Relaxed structures: 6H SiC(0001)B on R3m MoS2(0001)

4 cells of SiC(0001)B on 4 of MoS2(0001), with [1-210] along [1-210]; the film is strained by +3.4% and +3.4% in the plane and −0.7% along its normal. The learned potential PET-MAD placed the film on the substrate, for up to three pairs of terminations. DFT then relaxed up to 6 Å on each side of the interface, with the rest of the substrate held and the rest of the film rigid, and the same atoms of each slab alone.

The strained slab of 6H SiC(0001)B alone (36 C and 36 Si atoms), relaxed in r2SCAN+rVV10:
72
Lattice="6.3551 0 0 -3.1776 5.5037 0 0 0 34.56" pbc="T T F"
Si -0.012 0.046 6.755
C -0.012 1.757 7.619
C -1.708 4.694 7.619
C 1.683 4.694 7.619
C 3.166 1.881 7.731
Si -0.012 3.715 7.981
Si 1.679 1.022 8.295
Si 4.652 1.022 8.295
Si 3.165 3.597 8.295
C -0.012 3.716 9.998
C 1.568 0.958 10.167
C 4.764 0.958 10.167
C 3.166 3.726 10.167
Si 3.166 0.037 10.726
Si -1.592 2.803 10.726
Si 1.569 2.803 10.726
Si -0.012 0.046 10.753
C -0.011 0.046 12.635
C 3.166 0.046 12.635
C -1.6 2.798 12.635
C 1.577 2.798 12.635
Si 1.577 0.964 13.237
Si 4.755 0.964 13.237
Si -0.012 3.716 13.237
Si 3.166 3.716 13.237
C 1.578 0.964 15.127
C 4.755 0.964 15.127
C -0.011 3.716 15.127
C 3.166 3.716 15.127
Si -0.011 1.881 15.733
Si 3.166 1.881 15.733
Si -1.6 4.633 15.733
Si 1.577 4.633 15.733
C -0.011 1.881 17.622
C 3.167 1.881 17.622
C -1.6 4.633 17.622
C 1.578 4.633 17.622
Si -0.011 0.047 18.233
Si 3.167 0.047 18.233
Si -1.6 2.799 18.233
Si 1.578 2.799 18.233
C -0.011 0.047 20.128
C 3.167 0.047 20.128
C -1.6 2.799 20.128
C 1.578 2.799 20.128
Si -0.011 1.881 20.73
Si 3.166 1.881 20.73
Si -1.6 4.633 20.73
Si 1.577 4.633 20.73
C -0.011 1.881 22.62
C 3.167 1.881 22.62
C -1.6 4.633 22.62
C 1.578 4.633 22.62
Si 1.577 0.964 23.226
Si 4.755 0.964 23.226
Si -0.011 3.716 23.226
Si 3.166 3.716 23.226
C 1.575 0.964 25.111
C 4.753 0.968 25.127
C -0.015 3.715 25.127
C 3.169 3.715 25.126
Si -1.601 2.8 25.643
Si 0.019 0.066 25.758
Si 3.134 0.065 25.758
Si 1.577 2.764 25.757
C 3.227 0.011 27.608
C 6.282 0.012 27.609
C -1.601 2.798 27.628
C 1.577 2.873 27.605
Si 4.754 0.896 27.805
Si 0.046 3.75 27.805
Si 3.106 3.752 27.807

The interface (36 C, 16 Mo, 32 S and 36 Si atoms), relaxed in r2SCAN+rVV10:
120
Lattice="6.3551 0 0 -3.1776 5.5037 0 0 0 60.48" pbc="T T F"
S 1.587 0.926 7.77
S 4.764 0.926 7.77
S -0.002 3.678 7.77
S 3.175 3.678 7.77
Mo -0.002 0.008 9.324
Mo 3.175 0.008 9.324
Mo -1.591 2.76 9.324
Mo 1.586 2.76 9.324
S 1.587 0.927 10.878
S 4.764 0.927 10.878
S -0.002 3.679 10.878
S 3.176 3.679 10.878
S 0 0 13.913
S 3.178 0 13.913
S -1.589 2.752 13.913
S 1.589 2.752 13.913
Mo 0 1.835 15.467
Mo 3.178 1.835 15.467
Mo -1.589 4.586 15.467
Mo 1.589 4.586 15.467
S 0 0 17.022
S 3.178 0 17.022
S -1.589 2.752 17.022
S 1.589 2.752 17.022
S 0 1.835 20.116
S 3.178 1.835 20.116
S -1.589 4.586 20.116
S 1.589 4.586 20.116
Mo 1.589 0.917 21.67
Mo 4.766 0.917 21.67
Mo 0 3.669 21.67
Mo 3.178 3.669 21.67
S 0 1.835 23.225
S 3.178 1.835 23.225
S -1.589 4.586 23.225
S 1.589 4.586 23.225
S -1.576 2.748 26.284
S 1.601 2.746 26.254
S -3.164 5.5 26.254
S 0.011 5.5 26.254
Mo 0.04 1.814 27.817
Mo 3.163 1.815 27.817
Mo -1.577 4.613 27.818
Mo 1.601 4.582 27.81
S -1.576 2.747 29.314
S 1.601 2.747 29.385
S -3.165 5.5 29.385
S 0.011 5.5 29.385
Si -1.571 2.742 31.588
C 4.784 1.043 32.441
C -0.1 3.591 32.442
C 3.313 3.591 32.442
C 1.607 0.907 32.573
Si 1.607 4.576 32.823
Si 3.106 1.772 33.15
Si 0.108 1.772 33.15
Si -1.571 4.68 33.15
C 1.606 4.576 34.842
C 0.017 1.824 35.023
C 3.196 1.824 35.023
C -1.571 4.575 35.023
Si 1.607 0.907 35.6
Si 4.784 0.902 35.561
Si 0.022 3.661 35.561
Si 3.192 3.661 35.561
C 1.606 0.907 37.469
C 4.784 0.907 37.469
C 0.018 3.659 37.469
C 3.195 3.659 37.469
Si -1.571 2.741 38.075
Si 1.606 2.741 38.075
Si -3.16 5.493 38.075
Si 0.018 5.493 38.075
C -1.571 2.741 39.964
C 1.607 2.741 39.964
C -3.159 5.493 39.964
C 0.018 5.493 39.964
Si 0.018 1.824 40.576
Si 3.196 1.824 40.576
Si -1.571 4.576 40.576
Si 1.607 4.576 40.576
C 0.018 1.824 42.47
C 3.196 1.824 42.47
C -1.571 4.576 42.47
C 1.607 4.576 42.47
Si -1.571 2.742 43.072
Si 1.607 2.742 43.072
Si -3.16 5.493 43.072
Si 0.018 5.493 43.072
C -1.571 2.741 44.962
C 1.607 2.741 44.962
C -3.16 5.493 44.962
C 0.018 5.493 44.962
Si 1.606 0.907 45.568
Si 4.784 0.907 45.568
Si 0.018 3.659 45.568
Si 3.195 3.659 45.568
C 1.606 0.906 47.457
C 4.784 0.906 47.457
C 0.018 3.658 47.457
C 3.195 3.658 47.457
Si 0.017 1.824 48.068
Si 3.195 1.824 48.068
Si -1.571 4.576 48.068
Si 1.606 4.576 48.068
C 3.194 1.823 49.944
C 0.017 1.822 49.979
C -1.573 4.576 49.979
C 1.608 4.577 49.978
Si 0.018 3.658 50.497
Si 1.602 0.903 50.588
Si 4.788 0.904 50.589
Si 3.195 3.661 50.589
C 1.68 0.946 52.468
C 4.713 0.945 52.472
C 3.194 3.567 52.469
C 0.016 3.655 52.505
Si 3.196 0.044 52.726
Si 1.653 2.71 52.725
Si 4.735 2.71 52.726

The strained slab of 6H SiC(0001)B alone (36 C and 36 Si atoms), relaxed in r2SCAN+rVV10:
72
Lattice="6.3551 0 0 -3.1776 5.5037 0 0 0 34.56" pbc="T T F"
Si -1.568 2.738 6.716
C 4.788 1.029 7.576
C -0.088 3.592 7.576
C 3.308 3.592 7.575
C 1.61 0.903 7.697
Si 1.61 4.572 7.945
Si 0.125 1.761 8.262
Si 3.096 1.761 8.262
Si -1.567 4.692 8.262
C 1.609 4.573 9.961
C 0.014 1.825 10.137
C 3.207 1.825 10.137
C -1.568 4.564 10.138
Si 1.61 0.903 10.706
Si 4.787 0.9 10.679
Si 0.024 3.657 10.679
Si 3.195 3.657 10.679
C 1.611 0.903 12.581
C 4.788 0.903 12.581
C 0.022 3.655 12.581
C 3.199 3.655 12.581
Si -1.567 2.738 13.186
Si 1.61 2.738 13.186
Si -3.156 5.489 13.186
Si 0.022 5.489 13.186
C -1.567 2.737 15.075
C 1.611 2.737 15.075
C -3.155 5.489 15.075
C 0.022 5.489 15.075
Si 0.022 1.82 15.687
Si 3.2 1.82 15.687
Si -1.567 4.572 15.687
Si 1.611 4.572 15.687
C 0.022 1.82 17.581
C 3.2 1.82 17.581
C -1.567 4.572 17.581
C 1.611 4.572 17.581
Si -1.567 2.738 18.183
Si 1.611 2.738 18.183
Si -3.156 5.49 18.183
Si 0.022 5.49 18.183
C -1.567 2.738 20.073
C 1.611 2.738 20.073
C -3.155 5.489 20.073
C 0.022 5.489 20.073
Si 1.611 0.903 20.679
Si 4.788 0.903 20.679
Si 0.022 3.655 20.679
Si 3.199 3.655 20.679
C 1.61 0.903 22.568
C 4.788 0.903 22.568
C 0.022 3.655 22.568
C 3.199 3.655 22.568
Si 0.022 1.82 23.18
Si 3.199 1.82 23.18
Si -1.567 4.572 23.18
Si 1.61 4.572 23.18
C 0.021 1.818 25.09
C 3.198 1.819 25.055
C -1.569 4.572 25.09
C 1.612 4.573 25.089
Si 0.022 3.654 25.608
Si 1.606 0.9 25.699
Si 4.792 0.9 25.7
Si 3.199 3.657 25.7
C 1.684 0.942 27.579
C 4.717 0.942 27.583
C 3.199 3.563 27.58
C 0.02 3.651 27.616
Si 3.2 0.04 27.837
Si 1.657 2.706 27.836
Si 4.739 2.706 27.837

The interface (36 C, 16 Mo, 32 S and 36 Si atoms), relaxed in r2SCAN+rVV10:
120
Lattice="6.3551 0 0 -3.1776 5.5037 0 0 0 60.48" pbc="T T F"
S 1.587 0.926 7.307
S 4.764 0.926 7.307
S -0.002 3.678 7.307
S 3.175 3.678 7.307
Mo -0.002 0.008 8.862
Mo 3.175 0.008 8.862
Mo -1.591 2.76 8.862
Mo 1.586 2.76 8.862
S 1.587 0.927 10.415
S 4.764 0.927 10.415
S -0.002 3.679 10.415
S 3.176 3.679 10.415
S 0 0 13.45
S 3.178 0 13.45
S -1.589 2.752 13.45
S 1.589 2.752 13.45
Mo 0 1.835 15.005
Mo 3.178 1.835 15.005
Mo -1.589 4.586 15.005
Mo 1.589 4.586 15.005
S 0 0 16.56
S 3.178 0 16.56
S -1.589 2.752 16.56
S 1.589 2.752 16.56
S 0 1.835 19.653
S 3.178 1.835 19.653
S -1.589 4.586 19.653
S 1.589 4.586 19.653
Mo 1.589 0.917 21.207
Mo 4.766 0.917 21.207
Mo 0 3.669 21.207
Mo 3.178 3.669 21.207
S 0 1.835 22.762
S 3.178 1.835 22.762
S -1.589 4.586 22.762
S 1.589 4.586 22.762
S 1.577 0.914 25.835
S 4.754 0.911 25.833
S -0.01 3.662 25.836
S 3.163 3.662 25.836
Mo 1.577 2.746 27.394
Mo 4.754 2.744 27.387
Mo -0.01 5.499 27.387
Mo 3.163 5.499 27.387
S 1.576 0.907 28.937
S 4.754 0.911 28.944
S -0.016 3.665 28.937
S 3.17 3.665 28.937
C 0.002 1.839 31.766
C 3.118 1.839 31.767
C 1.56 4.537 31.767
Si 3.393 0.128 32.288
Si 6.082 0.128 32.289
Si 4.738 2.457 32.288
Si 1.56 2.739 32.283
C 1.562 2.738 34.212
C 4.739 2.756 34.176
C -0.043 5.481 34.175
C 3.165 5.481 34.176
Si -0.008 1.832 34.767
Si 3.131 1.832 34.768
Si -1.616 4.573 34.759
Si 1.561 4.55 34.768
C -0.033 1.818 36.667
C 3.154 1.818 36.668
C -1.617 4.572 36.658
C 1.561 4.578 36.667
Si 1.561 0.903 37.268
Si 4.738 0.903 37.268
Si -0.028 3.655 37.268
Si 3.15 3.655 37.268
C 1.561 0.903 39.157
C 4.739 0.903 39.157
C -0.027 3.655 39.157
C 3.15 3.655 39.157
Si 1.561 2.738 39.769
Si 4.739 2.738 39.769
Si -0.027 5.489 39.769
Si 3.15 5.489 39.769
C 1.561 2.738 41.663
C 4.739 2.738 41.663
C -0.027 5.49 41.663
C 3.15 5.49 41.663
Si 1.561 0.903 42.265
Si 4.739 0.903 42.265
Si -0.028 3.655 42.265
Si 3.15 3.655 42.265
C 1.561 0.903 44.156
C 4.739 0.903 44.156
C -0.028 3.655 44.156
C 3.15 3.655 44.156
Si -0.028 1.821 44.761
Si 3.15 1.821 44.761
Si -1.617 4.572 44.761
Si 1.561 4.572 44.761
C -0.028 1.82 46.65
C 3.149 1.82 46.65
C -1.617 4.572 46.65
C 1.561 4.572 46.65
Si 1.561 2.737 47.262
Si 4.738 2.737 47.262
Si -0.028 5.489 47.262
Si 3.149 5.489 47.262
C 4.738 2.737 49.15
C 1.559 2.754 49.171
C -0.021 5.487 49.171
C 3.139 5.48 49.178
Si -0.028 1.821 49.71
Si 3.151 1.821 49.714
Si -1.612 4.569 49.709
Si 1.554 4.576 49.893
C 0.003 1.797 51.59
C 3.112 1.802 51.589
C -1.625 4.613 51.594
Si 1.558 0.905 51.813
C 1.559 4.563 52.004
Si 4.731 1.119 52.384
Si -0.221 3.542 52.388
Si 3.342 3.543 52.39
C 4.735 2.727 53.463

The strained slab of 6H SiC(0001)B alone (36 C and 36 Si atoms), relaxed in r2SCAN+rVV10:
72
Lattice="6.3551 0 0 -3.1776 5.5037 0 0 0 35.84" pbc="T T F"
C -0.008 1.836 7.063
C 3.103 1.835 7.062
C 1.548 4.529 7.064
Si 3.394 0.131 7.565
Si 6.058 0.13 7.564
Si 4.725 2.436 7.564
Si 1.548 2.733 7.58
C 1.547 2.732 9.505
C 4.725 2.755 9.452
C -0.061 5.472 9.452
C 3.157 5.472 9.452
Si -0.02 1.827 10.042
Si 3.115 1.827 10.042
Si 1.548 4.543 10.042
Si -1.63 4.567 10.039
C -0.047 1.811 11.945
C 3.143 1.811 11.944
C -1.63 4.566 11.939
C 1.548 4.574 11.945
Si 1.548 0.897 12.544
Si 4.726 0.897 12.544
Si -0.041 3.649 12.544
Si 3.137 3.649 12.544
C 1.549 0.897 14.433
C 4.726 0.897 14.433
C -0.04 3.649 14.433
C 3.137 3.649 14.433
Si 1.549 2.732 15.044
Si 4.726 2.732 15.044
Si -0.04 5.484 15.044
Si 3.137 5.484 15.044
C 1.549 2.732 16.939
C 4.726 2.732 16.939
C -0.04 5.484 16.939
C 3.137 5.484 16.939
Si 1.548 0.897 17.541
Si 4.726 0.897 17.541
Si -0.041 3.649 17.541
Si 3.137 3.649 17.541
C 1.548 0.897 19.431
C 4.726 0.897 19.431
C -0.04 3.649 19.431
C 3.137 3.649 19.431
Si -0.041 1.815 20.037
Si 3.137 1.815 20.037
Si -1.629 4.567 20.037
Si 1.548 4.567 20.037
C -0.041 1.814 21.926
C 3.137 1.814 21.926
C -1.63 4.566 21.926
C 1.548 4.566 21.926
Si 1.548 2.732 22.537
Si 4.726 2.732 22.537
Si -0.041 5.483 22.537
Si 3.137 5.483 22.537
C 1.546 2.748 24.446
C 4.725 2.731 24.425
C -0.034 5.481 24.446
C 3.126 5.474 24.454
Si -0.041 1.815 24.985
Si 3.138 1.815 24.989
Si -1.624 4.564 24.984
Si 1.541 4.57 25.168
C -0.01 1.791 26.866
C 3.099 1.796 26.864
C -1.638 4.607 26.87
Si 1.546 0.899 27.089
C 1.546 4.557 27.28
Si 4.719 1.113 27.66
Si -0.233 3.537 27.663
Si 3.329 3.537 27.666
C 4.723 2.721 28.738
